Relaxed structures from a DFT study of Si substituting for Al at the Σ7 (321)[-111] symmetric tilt grain boundary in CsCl-type RuAl

They can include metastable forms and reference structures, such as a clean host or a free molecule. Learned potentials proposed many of the starting structures, and made any amorphous part.

A periodic cell (Al89Ru90Si), relaxed in r2SCAN with the first 24 atoms held:
180
Lattice="8.6113 -6.4441 0 6.889 6.4441 0 0 0 24.3946" pbc="T T T"
Ru 3.424 -1.049 1.202
Ru 8.591 -1.049 1.202
Ru 13.757 -1.049 1.202
Al 6.037 -1.088 1.291
Al 11.203 -1.088 1.291
Al 7.759 5.356 1.291
Al 5.936 -0.895 22.916
Al 11.103 -0.895 22.916
Al 7.659 5.549 22.916
Ru 3.324 -0.909 22.984
Ru 8.491 -0.909 22.984
Ru 13.658 -0.909 22.984
Al 4.276 -3.051 24.081
Al 9.443 -3.051 24.081
Al 5.999 3.393 24.081
Ru 6.864 -3.088 24.207
Ru 12.03 -3.088 24.207
Ru 8.586 3.356 24.207
Al 7.646 -5.486 24.324
Al 4.201 0.958 24.324
Al 9.368 0.958 24.324
Ru 1.652 1.001 24.379
Ru 6.818 1.001 24.379
Ru 11.985 1.001 24.379
Ru 8.752 -5.13 2.077
Ru 5.308 1.315 2.077
Ru 10.474 1.314 2.077
Al 2.757 1.31 2.186
Al 7.924 1.309 2.185
Al 13.091 1.309 2.184
Ru 5.09 -2.879 2.709
Ru 10.256 -2.878 2.709
Ru 6.812 3.566 2.709
Al 7.679 -2.847 2.763
Al 4.234 3.598 2.766
Al 9.401 3.598 2.765
Ru 1.729 -0.542 3.623
Al 4.323 -0.544 3.632
Ru 6.896 -0.542 3.624
Al 9.491 -0.542 3.636
Ru 12.062 -0.542 3.624
Al 14.657 -0.544 3.638
Ru 6.947 -4.658 4.463
Al 9.536 -4.672 4.487
Ru 3.503 1.785 4.466
Al 6.094 1.774 4.489
Ru 8.669 1.786 4.465
Al 11.259 1.774 4.49
Ru 3.44 -2.378 5.184
Al 6.006 -2.385 5.165
Ru 8.606 -2.378 5.181
Al 11.172 -2.385 5.165
Ru 5.161 4.064 5.187
Al 7.729 4.06 5.164
Al 2.602 -0.076 6.015
Ru 5.182 -0.074 6.011
Al 7.769 -0.072 6.017
Ru 10.352 -0.073 6.017
Al 12.937 -0.071 6.013
Ru 6.909 6.368 6.019
Ru 10.38 -4.214 6.849
Al 7.811 -4.208 6.861
Al 4.366 2.236 6.872
Ru 6.934 2.241 6.856
Al 9.531 2.238 6.867
Ru 12.102 2.236 6.856
Al 4.301 -1.913 7.569
Ru 6.893 -1.929 7.575
Al 9.469 -1.914 7.565
Ru 12.063 -1.923 7.573
Al 6.021 4.526 7.576
Ru 8.614 4.519 7.579
Al 0.878 0.374 8.402
Ru 3.481 0.396 8.432
Al 6.057 0.374 8.366
Ru 8.634 0.395 8.413
Al 11.21 0.377 8.398
Ru 13.803 0.394 8.405
Al 11.284 -3.7 9.226
Al 6.135 -3.712 9.259
Ru 8.703 -3.727 9.285
Ru 5.232 2.677 9.339
Al 7.845 2.715 9.261
Ru 10.433 2.714 9.295
Al 2.495 -1.502 9.904
Al 7.674 -1.464 9.906
Al 12.842 -1.468 9.899
Ru 10.28 -1.473 9.976
Ru 5.117 -1.441 9.973
Ru 6.835 4.952 9.984
Al 7.814 -5.519 10.719
Si 4.335 0.909 10.662
Al 9.507 0.935 10.73
Ru 6.895 0.946 10.796
Ru 1.845 0.952 10.77
Ru 12.131 0.953 10.795
Al 9.496 -3.362 11.931
Ru 6.902 -3.343 12.027
Ru 3.477 3.052 11.97
Al 6.063 3.099 12.038
Ru 8.626 3.116 12.042
Al 11.209 3.125 11.965
Al 6.114 -0.952 12.14
Al 11.282 -0.958 12.123
Ru 3.51 -0.883 12.111
Al 7.837 5.533 12.117
Ru 8.662 -0.959 12.161
Ru 13.82 -0.959 12.157
Ru 6.954 1.036 13.408
Ru 1.765 1.072 13.404
Ru 12.1 1.051 13.394
Al 7.772 -5.377 13.492
Al 4.353 1.065 13.466
Al 9.505 1.068 13.493
Ru 5.044 -1.353 14.276
Al 2.441 -1.322 14.331
Ru 10.206 -1.347 14.271
Ru 6.773 5.103 14.261
Al 7.597 -1.329 14.374
Al 12.767 -1.315 14.371
Ru 8.701 -3.577 14.916
Ru 5.249 2.867 14.9
Ru 10.424 2.869 14.908
Al 6.118 -3.609 14.965
Al 11.286 -3.604 14.972
Al 7.838 2.842 14.959
Al 0.85 0.528 15.822
Ru 3.445 0.534 15.802
Al 6.014 0.531 15.819
Ru 8.61 0.534 15.82
Al 11.182 0.531 15.824
Ru 13.777 0.536 15.818
Ru 8.567 4.662 16.639
Al 4.247 -1.771 16.685
Ru 6.838 -1.785 16.66
Al 9.416 -1.773 16.687
Ru 12.008 -1.783 16.654
Al 5.975 4.67 16.674
Al 7.768 -4.059 17.363
Ru 10.335 -4.068 17.375
Al 4.323 2.383 17.355
Ru 6.89 2.377 17.369
Al 9.489 2.388 17.359
Ru 12.057 2.379 17.374
Ru 8.589 -6.367 18.207
Al 2.563 0.078 18.199
Ru 5.144 0.08 18.207
Al 7.728 0.08 18.209
Ru 10.311 0.08 18.21
Al 12.896 0.08 18.208
Ru 3.392 -2.227 19.047
Ru 8.559 -2.228 19.049
Al 11.13 -2.231 19.048
Ru 5.115 4.216 19.043
Al 7.687 4.212 19.039
Al 5.962 -2.231 19.051
Ru 6.879 -4.508 19.771
Al 9.468 -4.521 19.761
Ru 3.435 1.935 19.767
Al 6.024 1.925 19.76
Ru 8.601 1.937 19.769
Al 11.191 1.925 19.762
Ru 1.681 -0.381 20.59
Al 4.273 -0.362 20.593
Ru 6.847 -0.379 20.593
Al 9.44 -0.362 20.595
Ru 12.015 -0.38 20.593
Al 14.607 -0.363 20.593
Al 4.184 3.739 21.448
Al 9.35 3.74 21.45
Ru 5.058 -2.693 21.47
Al 7.628 -2.705 21.45
Ru 10.226 -2.693 21.469
Ru 6.781 3.752 21.467
Al 2.629 1.489 22.093
Al 7.795 1.491 22.095
Al 12.962 1.49 22.095
Ru 8.638 -4.944 22.176
Ru 5.193 1.501 22.176
Ru 10.36 1.501 22.176

A periodic cell (Al89Ru90Si), relaxed in r2SCAN with the first 24 atoms held:
180
Lattice="8.6113 -6.4441 0 6.889 6.4441 0 0 0 24.3946" pbc="T T T"
Ru 3.424 -1.049 1.202
Ru 8.591 -1.049 1.202
Ru 13.757 -1.049 1.202
Al 6.037 -1.088 1.291
Al 11.203 -1.088 1.291
Al 7.759 5.356 1.291
Al 5.936 -0.895 22.916
Al 11.103 -0.895 22.916
Al 7.659 5.549 22.916
Ru 3.324 -0.909 22.984
Ru 8.491 -0.909 22.984
Ru 13.658 -0.909 22.984
Al 4.276 -3.051 24.081
Al 9.443 -3.051 24.081
Al 5.999 3.393 24.081
Ru 6.864 -3.088 24.207
Ru 12.03 -3.088 24.207
Ru 8.586 3.356 24.207
Al 7.646 -5.486 24.324
Al 4.201 0.958 24.324
Al 9.368 0.958 24.324
Ru 1.652 1.001 24.379
Ru 6.818 1.001 24.379
Ru 11.985 1.001 24.379
Ru 8.756 -5.132 2.077
Ru 5.31 1.312 2.077
Ru 10.477 1.311 2.077
Al 2.76 1.306 2.184
Al 7.926 1.306 2.186
Al 13.093 1.306 2.185
Ru 5.095 -2.881 2.708
Ru 10.262 -2.882 2.71
Ru 6.817 3.562 2.708
Al 7.682 -2.849 2.761
Al 4.238 3.595 2.764
Al 9.405 3.595 2.763
Ru 1.736 -0.546 3.625
Al 4.331 -0.547 3.636
Ru 6.902 -0.547 3.624
Al 9.497 -0.547 3.635
Ru 12.068 -0.547 3.624
Al 14.664 -0.547 3.631
Ru 6.955 -4.664 4.463
Al 9.546 -4.676 4.491
Ru 3.505 1.78 4.462
Al 6.1 1.768 4.49
Ru 8.678 1.781 4.462
Al 11.269 1.772 4.487
Ru 3.448 -2.381 5.181
Al 6.015 -2.393 5.166
Ru 8.618 -2.387 5.178
Al 11.185 -2.392 5.173
Ru 5.172 4.064 5.182
Al 7.738 4.053 5.165
Al 2.614 -0.075 6.019
Ru 5.198 -0.083 6.018
Al 7.782 -0.079 6.014
Ru 10.37 -0.078 6.012
Al 12.945 -0.083 6.016
Ru 6.918 6.365 6.011
Al 4.389 2.228 6.831
Al 7.819 -4.211 6.857
Ru 10.393 -4.21 6.886
Ru 6.947 2.229 6.857
Al 9.543 2.229 6.861
Ru 12.111 2.227 6.858
Al 9.466 -1.895 7.544
Ru 12.06 -1.96 7.602
Al 4.31 -1.912 7.565
Ru 6.903 -1.933 7.579
Al 6.032 4.52 7.569
Ru 8.629 4.51 7.576
Al 0.873 0.333 8.384
Ru 3.467 0.428 8.415
Al 6.051 0.378 8.402
Ru 8.648 0.382 8.405
Al 11.216 0.35 8.407
Ru 13.811 0.387 8.399
Si 11.331 -3.734 9.182
Ru 8.777 -3.751 9.263
Al 6.166 -3.728 9.255
Ru 5.2 2.713 9.279
Al 7.863 2.72 9.253
Ru 10.447 2.707 9.279
Al 2.531 -1.463 9.899
Al 7.709 -1.488 9.899
Al 12.873 -1.463 9.912
Ru 10.332 -1.586 9.972
Ru 5.135 -1.489 9.969
Ru 6.858 4.951 9.978
Al 7.836 -5.521 10.717
Al 4.407 0.908 10.734
Al 9.561 0.907 10.708
Ru 1.848 1.026 10.749
Ru 6.994 0.94 10.781
Ru 12.16 0.938 10.789
Al 6.046 3.082 11.897
Al 11.206 3.085 11.938
Ru 6.896 -3.345 12.028
Ru 3.46 3.104 12.016
Ru 8.619 3.118 12.023
Al 9.48 -3.342 12.089
Al 6.111 -0.937 12.117
Al 11.267 -0.938 12.121
Al 7.842 5.54 12.104
Ru 3.49 -0.95 12.162
Ru 13.832 -0.964 12.175
Ru 8.655 -0.947 12.15
Ru 12.086 1.05 13.402
Ru 1.768 1.05 13.393
Ru 6.914 1.062 13.397
Al 7.763 -5.362 13.49
Al 4.316 1.078 13.497
Al 9.477 1.079 13.482
Ru 5.03 -1.334 14.263
Ru 10.2 -1.329 14.273
Ru 6.753 5.118 14.256
Al 2.415 -1.318 14.365
Al 7.585 -1.312 14.358
Al 12.744 -1.315 14.374
Ru 8.677 -3.565 14.911
Ru 5.239 2.878 14.91
Ru 10.406 2.874 14.905
Al 6.098 -3.598 14.959
Al 11.263 -3.598 14.962
Al 7.822 2.85 14.956
Al 0.837 0.543 15.817
Ru 3.429 0.543 15.819
Al 6.001 0.538 15.822
Ru 8.596 0.544 15.812
Al 11.169 0.541 15.826
Ru 13.765 0.543 15.816
Ru 6.826 -1.777 16.649
Al 4.236 -1.767 16.678
Al 9.402 -1.766 16.68
Ru 11.992 -1.779 16.658
Al 5.959 4.678 16.676
Ru 8.548 4.667 16.652
Al 7.757 -4.052 17.36
Ru 10.326 -4.06 17.374
Al 4.315 2.392 17.359
Ru 6.881 2.385 17.371
Al 9.481 2.392 17.357
Ru 12.047 2.384 17.373
Ru 8.58 -6.36 18.206
Al 2.552 0.083 18.207
Ru 5.135 0.084 18.209
Al 7.719 0.084 18.204
Ru 10.301 0.084 18.209
Al 12.886 0.085 18.207
Ru 3.385 -2.223 19.046
Al 5.956 -2.227 19.046
Ru 8.551 -2.223 19.047
Ru 5.107 4.221 19.046
Al 7.678 4.217 19.047
Al 11.122 -2.227 19.05
Ru 6.872 -4.504 19.77
Al 9.461 -4.517 19.761
Ru 3.429 1.939 19.769
Al 6.018 1.928 19.761
Ru 8.595 1.94 19.768
Al 11.184 1.928 19.761
Ru 1.676 -0.377 20.593
Al 4.268 -0.36 20.594
Ru 6.843 -0.377 20.592
Al 9.435 -0.359 20.594
Ru 12.01 -0.376 20.593
Al 14.602 -0.358 20.593
Al 7.624 -2.703 21.449
Al 4.18 3.742 21.449
Al 9.347 3.741 21.448
Ru 5.055 -2.69 21.468
Ru 10.221 -2.691 21.469
Ru 6.777 3.754 21.468
Al 2.627 1.492 22.095
Al 7.793 1.492 22.095
Al 12.96 1.492 22.095
Ru 8.635 -4.942 22.176
Ru 5.191 1.502 22.176
Ru 10.357 1.503 22.176

A periodic cell (Al89Ru90Si), relaxed in r2SCAN with the first 24 atoms held:
180
Lattice="8.6113 -6.4441 0 6.889 6.4441 0 0 0 24.3946" pbc="T T T"
Ru 3.424 -1.049 1.202
Ru 8.591 -1.049 1.202
Ru 13.757 -1.049 1.202
Al 6.037 -1.088 1.291
Al 11.203 -1.088 1.291
Al 7.759 5.356 1.291
Al 5.936 -0.895 22.916
Al 11.103 -0.895 22.916
Al 7.659 5.549 22.916
Ru 3.324 -0.909 22.984
Ru 8.491 -0.909 22.984
Ru 13.658 -0.909 22.984
Al 4.276 -3.051 24.081
Al 9.443 -3.051 24.081
Al 5.999 3.393 24.081
Ru 6.864 -3.088 24.207
Ru 12.03 -3.088 24.207
Ru 8.586 3.356 24.207
Al 7.646 -5.486 24.324
Al 4.201 0.958 24.324
Al 9.368 0.958 24.324
Ru 1.652 1.001 24.379
Ru 6.818 1.001 24.379
Ru 11.985 1.001 24.379
Ru 8.758 -5.149 2.076
Ru 5.315 1.297 2.078
Ru 10.48 1.297 2.076
Al 2.764 1.291 2.186
Al 7.93 1.292 2.185
Al 13.096 1.292 2.182
Ru 5.106 -2.897 2.699
Ru 10.274 -2.898 2.698
Ru 6.829 3.546 2.699
Al 7.694 -2.863 2.753
Al 4.249 3.58 2.754
Al 9.415 3.581 2.755
Ru 1.746 -0.568 3.622
Al 4.34 -0.57 3.632
Ru 6.912 -0.566 3.621
Al 9.506 -0.57 3.629
Ru 12.079 -0.568 3.619
Al 14.673 -0.572 3.631
Ru 6.968 -4.689 4.45
Al 9.558 -4.7 4.479
Al 6.115 1.744 4.486
Al 11.279 1.745 4.48
Ru 3.526 1.754 4.457
Ru 8.69 1.757 4.457
Ru 3.464 -2.41 5.177
Al 6.029 -2.418 5.153
Ru 8.631 -2.408 5.173
Al 11.196 -2.419 5.156
Ru 5.186 4.032 5.175
Al 7.752 4.025 5.159
Al 2.629 -0.115 6.012
Ru 5.212 -0.112 6.013
Al 7.794 -0.109 6.006
Ru 10.378 -0.113 6.007
Al 12.962 -0.111 6.001
Ru 6.936 6.33 6.008
Ru 10.404 -4.253 6.837
Al 7.832 -4.247 6.829
Al 9.561 2.2 6.849
Ru 12.128 2.195 6.838
Al 4.392 2.196 6.854
Ru 6.963 2.195 6.852
Al 4.331 -1.965 7.573
Ru 6.921 -1.969 7.561
Al 9.503 -1.961 7.57
Ru 12.09 -1.968 7.565
Al 6.055 4.486 7.567
Ru 8.641 4.468 7.574
Al 0.917 0.328 8.39
Ru 3.507 0.338 8.395
Al 6.084 0.331 8.402
Ru 8.677 0.347 8.385
Al 11.251 0.33 8.383
Ru 13.841 0.348 8.379
Al 6.158 -3.773 9.23
Al 11.334 -3.774 9.209
Ru 8.716 -3.79 9.262
Ru 10.452 2.643 9.274
Ru 5.287 2.656 9.276
Al 7.883 2.655 9.267
Al 2.574 -1.54 9.902
Al 7.742 -1.501 9.872
Al 12.909 -1.513 9.888
Ru 5.179 -1.541 9.986
Ru 10.355 -1.538 9.982
Ru 6.9 4.906 9.979
Al 7.854 -5.627 10.701
Al 9.568 0.825 10.728
Al 4.42 0.853 10.718
Ru 7.031 0.84 10.805
Ru 1.861 0.882 10.763
Ru 12.189 0.883 10.768
Si 9.557 -3.429 11.549
Al 11.268 3.049 11.85
Ru 7.063 -3.428 11.917
Al 6.066 3.016 11.852
Ru 3.385 3.096 11.979
Ru 8.66 3.074 11.991
Al 6.16 -1.042 12.145
Al 11.314 -0.938 12.139
Al 7.857 5.483 12.133
Ru 8.727 -1.18 12.22
Ru 13.839 -1.052 12.196
Ru 3.518 -1.004 12.197
Ru 6.892 1.023 13.399
Ru 1.682 1.133 13.372
Ru 12.068 1.073 13.396
Al 7.708 -5.369 13.511
Al 4.255 1.115 13.475
Al 9.442 1.088 13.481
Ru 4.999 -1.264 14.291
Ru 10.19 -1.25 14.301
Ru 6.739 5.164 14.284
Al 2.381 -1.255 14.384
Al 7.558 -1.26 14.428
Al 12.735 -1.257 14.406
Ru 8.655 -3.525 14.916
Ru 5.215 2.915 14.878
Al 7.797 2.868 14.94
Ru 10.386 2.92 14.888
Al 6.07 -3.564 14.974
Al 11.237 -3.553 14.974
Al 0.822 0.584 15.831
Ru 3.408 0.588 15.811
Al 5.985 0.592 15.836
Ru 8.588 0.584 15.83
Al 11.162 0.6 15.84
Ru 13.751 0.584 15.84
Al 4.204 -1.739 16.69
Ru 6.795 -1.746 16.676
Al 9.379 -1.74 16.694
Ru 11.973 -1.744 16.666
Al 5.936 4.702 16.684
Ru 8.524 4.694 16.655
Al 7.749 -4.016 17.368
Ru 10.312 -4.032 17.384
Al 4.302 2.425 17.355
Ru 6.869 2.416 17.374
Al 9.471 2.428 17.361
Ru 12.036 2.419 17.388
Ru 8.564 -6.336 18.213
Al 2.536 0.107 18.207
Ru 5.115 0.112 18.21
Al 7.702 0.111 18.215
Ru 10.285 0.112 18.214
Al 12.87 0.109 18.22
Ru 3.37 -2.201 19.054
Al 5.94 -2.201 19.064
Ru 8.538 -2.2 19.055
Al 11.11 -2.203 19.056
Ru 5.095 4.241 19.052
Al 7.665 4.24 19.052
Ru 6.861 -4.485 19.776
Al 9.45 -4.499 19.766
Al 6.006 1.946 19.761
Al 11.171 1.946 19.768
Ru 3.416 1.959 19.771
Ru 8.582 1.96 19.773
Ru 1.669 -0.361 20.596
Ru 6.834 -0.358 20.6
Ru 12.002 -0.36 20.6
Al 4.261 -0.341 20.597
Al 9.427 -0.34 20.598
Al 14.594 -0.342 20.597
Ru 5.045 -2.68 21.473
Al 7.615 -2.693 21.453
Ru 10.212 -2.679 21.47
Al 4.171 3.751 21.45
Ru 6.768 3.764 21.47
Al 9.338 3.75 21.452
Al 2.624 1.502 22.098
Al 7.791 1.503 22.1
Al 12.957 1.502 22.1
Ru 8.633 -4.933 22.18
Ru 5.188 1.512 22.179
Ru 10.354 1.511 22.18

A slab (Al89Ru90Si, net moment 8.1 μB), relaxed in r2SCAN with the first 24 atoms held:
180
Lattice="8.6113 -6.4441 0 6.889 6.4441 0 0 0 36.19" pbc="T T F"
Al 6.046 -1.102 15.931
Al 11.212 -1.102 15.931
Al 7.768 5.342 15.931
Ru 3.434 -1.059 16.024
Ru 8.601 -1.059 16.024
Ru 13.768 -1.059 16.024
Ru 1.659 0.991 17.229
Ru 6.826 0.991 17.229
Ru 11.992 0.991 17.229
Al 7.652 -5.491 17.29
Al 4.207 0.953 17.29
Al 9.374 0.953 17.29
Ru 6.867 -3.093 17.421
Ru 12.033 -3.093 17.421
Ru 8.589 3.351 17.421
Al 4.282 -3.061 17.555
Al 9.449 -3.061 17.555
Al 6.005 3.383 17.555
Ru 3.332 -0.911 18.633
Ru 8.499 -0.911 18.633
Ru 13.665 -0.911 18.633
Al 5.945 -0.894 18.704
Al 11.111 -0.894 18.704
Al 7.667 5.55 18.704
Al 7.632 -5.663 6.506
Al 4.188 0.781 6.506
Al 9.355 0.781 6.506
Ru 1.626 0.767 6.577
Ru 6.792 0.767 6.577
Ru 11.959 0.767 6.577
Ru 5.245 -1.435 7.224
Ru 10.412 -1.435 7.224
Ru 6.968 5.009 7.224
Al 2.676 -1.514 7.281
Al 7.843 -1.514 7.281
Al 13.01 -1.514 7.281
Ru 8.779 -3.81 7.875
Ru 5.334 2.634 7.875
Ru 10.501 2.634 7.875
Al 6.173 -3.741 7.993
Al 11.34 -3.741 7.993
Al 7.896 2.703 7.993
Ru 3.469 0.366 8.843
Ru 8.635 0.366 8.843
Ru 13.802 0.366 8.843
Al 0.883 0.329 8.904
Al 6.05 0.329 8.905
Al 11.217 0.329 8.904
Ru 6.952 -1.952 9.628
Ru 12.119 -1.952 9.628
Al 4.36 -1.943 9.614
Al 9.527 -1.943 9.614
Al 6.082 4.501 9.614
Ru 8.674 4.492 9.628
Al 7.852 -4.228 10.344
Al 4.407 2.216 10.344
Al 9.574 2.216 10.344
Ru 10.421 -4.228 10.374
Ru 6.976 2.216 10.375
Ru 12.143 2.216 10.374
Al 2.619 -0.106 11.22
Ru 5.199 -0.101 11.214
Al 7.785 -0.106 11.22
Ru 10.366 -0.101 11.214
Al 12.952 -0.106 11.22
Ru 6.921 6.343 11.214
Ru 3.467 -2.401 12.015
Al 6.038 -2.399 12.048
Ru 8.634 -2.401 12.015
Al 11.205 -2.399 12.048
Ru 5.19 4.043 12.015
Al 7.76 4.045 12.048
Ru 6.962 -4.679 12.75
Al 9.552 -4.682 12.732
Ru 3.517 1.765 12.75
Al 6.108 1.761 12.733
Ru 8.684 1.765 12.75
Al 11.275 1.762 12.732
Ru 1.738 -0.558 13.601
Al 4.332 -0.571 13.588
Ru 6.905 -0.558 13.601
Al 9.499 -0.571 13.588
Ru 12.071 -0.558 13.601
Al 14.666 -0.571 13.588
Al 7.702 -2.862 14.443
Al 4.258 3.582 14.443
Al 9.425 3.582 14.443
Ru 5.11 -2.896 14.512
Ru 10.277 -2.896 14.512
Ru 6.832 3.548 14.513
Al 2.777 1.298 15.031
Al 7.944 1.297 15.031
Al 13.111 1.297 15.032
Ru 8.77 -5.151 15.141
Ru 5.326 1.293 15.141
Ru 10.492 1.293 15.141
Ru 8.639 -4.949 19.433
Ru 5.195 1.495 19.433
Ru 10.361 1.497 19.433
Al 2.627 1.492 19.509
Al 7.794 1.492 19.51
Al 12.96 1.493 19.509
Ru 10.235 -2.689 20.148
Ru 6.791 3.755 20.148
Ru 5.068 -2.688 20.151
Al 7.636 -2.707 20.167
Al 4.193 3.737 20.169
Al 9.36 3.737 20.172
Ru 1.688 -0.379 21.028
Al 4.283 -0.358 21.031
Ru 6.854 -0.379 21.03
Al 9.449 -0.358 21.026
Ru 12.022 -0.379 21.028
Al 14.616 -0.357 21.028
Ru 6.864 -4.507 21.833
Al 9.451 -4.521 21.84
Ru 3.421 1.935 21.832
Al 6.006 1.923 21.841
Ru 8.586 1.934 21.834
Al 11.173 1.925 21.842
Ru 3.395 -2.216 22.575
Al 5.969 -2.218 22.587
Ru 8.559 -2.216 22.568
Al 11.133 -2.222 22.574
Ru 5.117 4.229 22.571
Al 7.688 4.222 22.573
Ru 8.578 -6.357 23.432
Al 2.556 0.083 23.416
Ru 5.135 0.087 23.437
Al 7.719 0.077 23.42
Ru 10.3 0.085 23.427
Al 12.888 0.084 23.416
Ru 10.307 -4.066 24.216
Al 7.726 -4.043 24.21
Al 4.285 2.396 24.21
Ru 6.862 2.378 24.219
Al 9.45 2.392 24.212
Ru 12.029 2.383 24.221
Al 4.251 -1.768 24.976
Ru 6.834 -1.758 25.002
Al 9.408 -1.774 24.955
Ru 11.999 -1.763 24.972
Al 5.972 4.677 24.973
Ru 8.554 4.681 24.969
Ru 3.436 0.547 25.81
Ru 8.599 0.539 25.812
Ru 13.765 0.549 25.809
Al 0.862 0.553 25.843
Al 11.194 0.555 25.829
Al 6.032 0.553 25.856
Al 6.007 -3.603 26.62
Ru 8.59 -3.609 26.592
Al 11.172 -3.613 26.602
Ru 5.146 2.837 26.595
Al 7.727 2.841 26.604
Ru 10.313 2.833 26.595
Al 2.519 -1.322 27.28
Ru 10.303 -1.298 27.325
Al 12.884 -1.325 27.297
Ru 6.842 5.152 27.349
Ru 5.103 -1.293 27.363
Al 7.707 -1.315 27.364
Al 7.77 -5.43 28.201
Al 4.357 1.038 28.198
Al 9.494 1.026 28.19
Ru 1.794 0.968 28.326
Ru 6.952 1.009 28.323
Ru 12.077 0.951 28.309
Al 4.343 -3.184 28.925
Al 9.469 -3.167 28.917
Al 6.028 3.308 28.936
Ru 6.892 -3.121 28.994
Ru 12.02 -3.075 28.977
Ru 8.623 3.368 28.987
Si 11.051 -0.907 29.531
Ru 3.289 -0.914 29.616
Al 5.938 -0.884 29.667
Ru 8.626 -0.878 29.672
Ru 13.582 -0.885 29.654
Al 7.538 5.578 29.695
